Relaxed surfaces of GaAl2N3 (Cc)

Miller indices refer to the conventional cell with roughly a = 9.4 Å, b = 5.4 Å, c = 5.9 Å, beta = 121.8°. A slab's termination, or an adsorbate's site, needn't be the most stable one. Unless it was free, the lattice is the bulk crystal's, which may come from another functional.

A (010) slab (16 Al, 8 Ga and 24 N atoms), relaxed in r2SCAN:
48
Lattice="5.946 0 0 1.0041 7.9838 0 0 0 23.027" pbc="T T F"
N 5.67 1.717 7.042
N 2.347 6.938 6.995
N 4.034 4.33 7.088
Ga 3.849 7.912 7.24
Al 1.225 2.611 7.267
Al 5.527 5.244 7.265
Ga 0.022 0.03 7.803
Al 4.323 2.681 7.814
N 1.073 4.345 7.844
Al 2.694 5.33 7.814
N 2.688 1.699 7.909
N 5.341 6.953 7.91
N 4.81 2.939 9.686
N 3.162 5.687 9.688
Al 4.791 6.658 9.748
N 0.555 0.337 9.755
Al 2.161 1.324 9.753
Ga 6.435 3.987 9.754
N 3.53 0.337 10.569
Al 5.151 1.333 10.587
N 1.846 2.944 10.636
Ga 3.485 4.006 10.594
N 6.137 5.687 10.625
Al 1.832 6.666 10.581
Ga 2.983 0.014 12.433
N 5.635 1.695 12.402
Al 1.33 2.674 12.446
Al 5.653 5.324 12.44
N 2.348 6.936 12.391
N 4.032 4.329 12.458
N 2.66 1.695 13.339
Al 4.289 2.666 13.279
N 1.057 4.329 13.272
Al 2.663 5.316 13.274
N 5.312 6.931 13.341
Ga 6.937 7.979 13.273
N 4.839 2.961 15.117
N 3.19 5.691 15.118
N 0.571 0.354 15.183
Al 2.192 1.339 15.213
Ga 0.524 4.022 15.224
Al 4.825 6.673 15.213
Al 5.025 1.252 15.762
Ga 3.347 3.92 15.787
Al 1.727 6.603 15.76
N 3.532 0.338 15.939
N 1.845 2.946 16.032
N 6.172 5.709 15.985

A (31-1) slab (16 Al, 8 Ga and 24 N atoms), relaxed in r2SCAN with the first 24 atoms held:
48
Lattice="5.9466 0 0 -1.0026 7.9845 0 0 0 23.0274" pbc="T T F"
Al 1.024 1.668 9.698
N 5.37 2.701 9.681
Ga 2.682 4.335 9.709
N 1.024 5.357 9.748
Al 4.333 6.978 9.713
N 2.7 7.949 9.689
N 0.733 0.015 10.568
Ga 3.999 1.661 10.604
N 2.326 2.659 10.627
Al -0.287 4.319 10.618
N 4.064 5.351 10.636
Al 1.352 6.999 10.607
Ga 0.21 0.343 12.42
Al 1.861 2.986 12.424
N 0.228 3.957 12.4
Al 3.496 5.66 12.409
N 1.895 6.693 12.391
N 4.498 1.365 12.459
Al 3.187 0.327 13.329
N 1.592 1.359 13.347
Al 4.826 3.007 13.318
N 3.205 4.008 13.278
Ga 0.525 5.653 13.314
N 4.798 6.652 13.338
N 0.278 3.931 7.024
N 1.926 6.67 7.018
N 4.491 1.364 7.06
Ga 0.074 0.421 7.229
Al 1.784 3.043 7.231
Al 3.391 5.72 7.223
Al 3.205 0.3 7.827
Al 4.873 2.99 7.815
N 3.251 3.987 7.813
Ga 0.567 5.628 7.79
N 1.608 1.333 7.89
N 4.839 6.632 7.875
N 5.4 2.68 15.136
N 2.723 7.933 15.15
Al 1.052 1.638 15.198
Ga 2.731 4.319 15.233
N 1.07 5.333 15.22
Al 4.363 6.962 15.218
Ga 3.891 1.727 15.803
Al -0.381 4.387 15.806
Al 1.234 7.065 15.791
N 0.748 0.003 15.941
N 2.35 2.646 16.026
N 4.1 5.335 16.016

A (33-1) slab (28 Al, 14 Ga and 42 N atoms), relaxed in r2SCAN with the first 36 atoms held:
84
Lattice="5.4214 0 0 -0.0008 15.1674 0 0 0 23.4058" pbc="T T F"
N 4.332 0.578 10.131
Ga 4.293 2.526 10.126
N 2.441 3.144 10.13
Al 2.481 5.048 10.127
N 4.264 5.672 10.101
Al 4.282 7.576 10.137
N 2.509 8.222 10.1
Al 2.491 10.122 10.138
Al 4.296 12.65 10.141
Ga 2.476 15.166 10.142
N 4.273 10.75 10.175
N 2.5 13.218 10.174
Al 5.202 0.01 11.703
N 1.562 0.639 11.74
Al 1.586 2.538 11.706
N 5.211 3.106 11.739
Ga 5.187 5.054 11.707
N 1.621 5.634 11.696
Ga 1.582 7.582 11.691
N 5.151 8.2 11.695
Al 5.191 10.104 11.692
N 1.553 10.728 11.666
Al 1.571 12.632 11.702
N 5.219 13.278 11.666
N 4.264 0.616 13.232
N 2.509 3.167 13.231
Al 4.281 2.52 13.267
Al 2.491 5.066 13.269
N 4.272 5.694 13.305
Al 4.296 7.594 13.271
N 2.499 8.162 13.304
Ga 2.476 10.11 13.272
N 4.331 10.69 13.261
Ga 4.292 12.638 13.257
N 2.44 13.255 13.26
Al 2.479 15.16 13.257
N 2.492 3.116 7.032
N 4.331 5.655 6.987
N 2.462 8.247 7.024
N 4.26 10.799 6.996
N 2.503 13.34 6.987
N 4.279 0.665 7.059
Al 4.145 2.431 7.208
Ga 2.637 4.933 7.189
Ga 4.125 7.467 7.176
Al 2.663 10.011 7.191
Al 4.108 12.564 7.198
Al 2.647 15.103 7.206
Al 5.199 0.007 8.518
N 1.549 0.636 8.529
Al 1.564 2.534 8.527
N 5.222 3.182 8.519
Al 5.21 5.079 8.525
Al 1.581 7.606 8.527
Ga 5.196 10.126 8.525
N 1.615 10.709 8.55
Ga 1.571 12.655 8.511
N 1.561 5.702 8.589
N 5.217 8.175 8.591
N 5.157 13.274 8.556
N 1.62 0.594 14.845
N 5.151 3.164 14.843
N 1.548 5.687 14.81
N 5.224 8.232 14.805
Ga 5.2 0.011 14.887
Ga 1.57 2.542 14.873
Al 5.196 5.071 14.871
Al 1.563 7.591 14.876
Al 5.207 10.129 14.878
N 1.554 10.764 14.882
Al 1.58 12.662 14.884
N 5.218 13.234 14.886
Al 4.125 2.444 16.217
Ga 2.631 4.963 16.227
Ga 4.127 7.498 16.208
Al 2.64 10.017 16.186
Al 4.12 12.519 16.194
Al 2.672 15.065 16.207
N 4.264 10.752 16.342
N 4.273 0.683 16.42
N 2.484 3.152 16.445
N 4.33 5.683 16.401
N 2.448 8.25 16.364
N 2.517 13.298 16.351

A (30-1) slab (28 Al, 14 Ga and 42 N atoms), relaxed in r2SCAN with the first 36 atoms held:
84
Lattice="5.4223 0 0 0 15.1674 0 0 0 23.4031" pbc="T T F"
Ga 0.461 0.002 10.137
Al 2.265 2.536 10.133
N 2.243 4.44 10.1
Al 0.45 5.046 10.148
N 0.409 6.945 10.144
Ga 2.25 7.586 10.137
Al 0.446 10.119 10.133
N 0.468 12.024 10.1
Al 2.261 12.63 10.148
N 2.302 14.529 10.144
N 0.477 1.95 10.173
N 2.234 9.534 10.173
Al 3.157 0.008 11.698
N 3.18 1.912 11.665
Al 4.972 2.518 11.713
N 5.014 4.418 11.709
Ga 3.172 5.058 11.702
N 3.188 7.006 11.738
Al 4.976 7.592 11.698
N 4.954 9.496 11.665
Al 3.162 10.102 11.713
N 3.12 12.001 11.709
Ga 4.962 12.642 11.702
N 4.946 14.59 11.738
N 0.468 6.968 13.23
N 2.243 14.552 13.23
N 0.409 1.89 13.274
Ga 2.25 2.53 13.267
N 2.234 4.478 13.303
Al 0.446 5.064 13.263
Al 2.261 7.574 13.278
N 2.302 9.474 13.274
Ga 0.461 10.114 13.267
N 0.477 12.062 13.303
Al 2.265 12.648 13.263
Al 0.45 15.158 13.278
N 0.46 1.865 6.997
N 2.287 4.369 7.033
N 0.473 6.982 7.031
N 2.251 9.448 6.997
N 0.425 11.953 7.033
N 2.238 14.565 7.031
Al 0.596 0.103 7.2
Al 2.08 2.604 7.207
Ga 0.628 5.164 7.188
Al 2.115 7.687 7.2
Al 0.631 10.188 7.207
Ga 2.083 12.748 7.188
Ga 4.948 2.522 8.525
Al 3.165 5.044 8.521
N 3.188 6.947 8.519
Al 4.968 7.559 8.533
Ga 3.186 10.106 8.525
Al 4.968 12.628 8.521
N 4.946 14.531 8.519
Al 3.166 15.142 8.533
N 3.121 1.875 8.566
N 4.941 4.466 8.594
N 5.012 9.459 8.566
N 3.192 12.05 8.594
N 4.949 4.428 14.807
N 3.185 12.012 14.807
N 3.196 1.93 14.883
Al 4.972 2.522 14.873
Al 3.169 5.034 14.888
N 3.12 6.933 14.858
Ga 4.949 7.569 14.883
N 4.938 9.513 14.883
Al 3.161 10.106 14.873
Al 4.964 12.618 14.888
N 5.014 14.516 14.858
Ga 3.185 15.153 14.883
Al 0.621 0.107 16.202
Al 2.099 2.619 16.206
Ga 0.622 5.149 16.222
Al 2.09 7.691 16.202
Al 0.612 10.203 16.206
Ga 2.089 12.732 16.222
N 0.478 1.875 16.336
N 2.233 9.459 16.336
N 2.294 4.381 16.387
N 0.461 6.961 16.445
N 0.417 11.965 16.387
N 2.25 14.545 16.445
